Relaxed structures: I41/amd Sn(110) on I4/mmm In(001)

4 cells of Sn(110) on 5 of In(001), with [001] along [100]; the film is strained by +3.8% and +0.2% in the plane and −1.1% along its normal. The learned potential PET-MAD placed the film on the substrate, for up to three pairs of terminations. DFT then relaxed up to 6 Å on each side of the interface, with the rest of the substrate held and the rest of the film rigid, and the same atoms of each slab alone.

The interface (In25Sn24), relaxed in r2SCAN+rVV10:
49
Lattice="3.307 0 0 0 16.5349 0 0 0 35.84" pbc="T T F"
In 0.001 -0.001 7.011
In 0.001 3.306 7.011
In 0.001 6.613 7.011
In 0.001 9.92 7.011
In 0.001 13.227 7.011
In 1.654 1.648 9.368
In 1.654 4.955 9.368
In 1.654 8.262 9.368
In 1.654 11.569 9.368
In 1.654 14.876 9.368
In 0 0 11.725
In 0 3.307 11.725
In 0 6.614 11.725
In 0 9.921 11.725
In 0 13.228 11.725
In 1.651 4.949 13.842
In 1.73 8.286 14.068
In 1.176 1.642 14.196
In 1.686 11.504 14.156
In 2.593 14.998 14.374
In 2.517 6.448 16.383
In 0.719 3.775 16.465
In 0.879 13.28 16.546
In 0.319 9.518 16.613
In 2.602 0.667 16.76
Sn 2.267 11.435 18.583
Sn 0.815 15.371 18.704
Sn 0.86 7.217 18.837
Sn 2.399 2.908 18.893
Sn 2.782 5.247 20.703
Sn 1.258 9.498 20.71
Sn 2.737 13.531 20.709
Sn 0.945 1.006 20.789
Sn 0.716 3.32 22.721
Sn 2.342 7.469 22.705
Sn 0.672 11.613 22.729
Sn 2.435 15.696 22.756
Sn 2.903 1.356 24.759
Sn 1.25 5.49 24.759
Sn 2.903 9.624 24.759
Sn 1.25 13.757 24.759
Sn 2.076 3.424 26.846
Sn 0.422 7.558 26.846
Sn 2.076 11.691 26.846
Sn 0.422 15.825 26.846
Sn 1.276 1.343 28.808
Sn 2.929 5.477 28.808
Sn 1.276 9.611 28.808
Sn 2.929 13.744 28.808

The strained slab of I41/amd Sn(110) alone (Sn24), relaxed in r2SCAN+rVV10:
24
Lattice="3.307 0 0 0 16.5349 0 0 0 24" pbc="T T F"
Sn 2.655 2.872 7.021
Sn 1.006 7.004 7.021
Sn 2.659 11.138 7.021
Sn 1.003 15.271 7.022
Sn 1.043 1.037 8.889
Sn 2.702 5.171 8.889
Sn 1.047 9.304 8.889
Sn 2.698 13.437 8.89
Sn 0.846 3.289 10.949
Sn 2.502 15.691 10.949
Sn 2.502 7.423 10.95
Sn 0.85 11.556 10.95
Sn 2.778 1.398 12.986
Sn 1.125 5.531 12.986
Sn 2.778 9.665 12.986
Sn 1.125 13.799 12.986
Sn 1.951 3.466 15.073
Sn 0.297 7.599 15.073
Sn 1.951 11.733 15.073
Sn 0.297 15.867 15.073
Sn 1.151 1.385 17.036
Sn 2.804 5.518 17.036
Sn 1.151 9.652 17.036
Sn 2.804 13.786 17.036
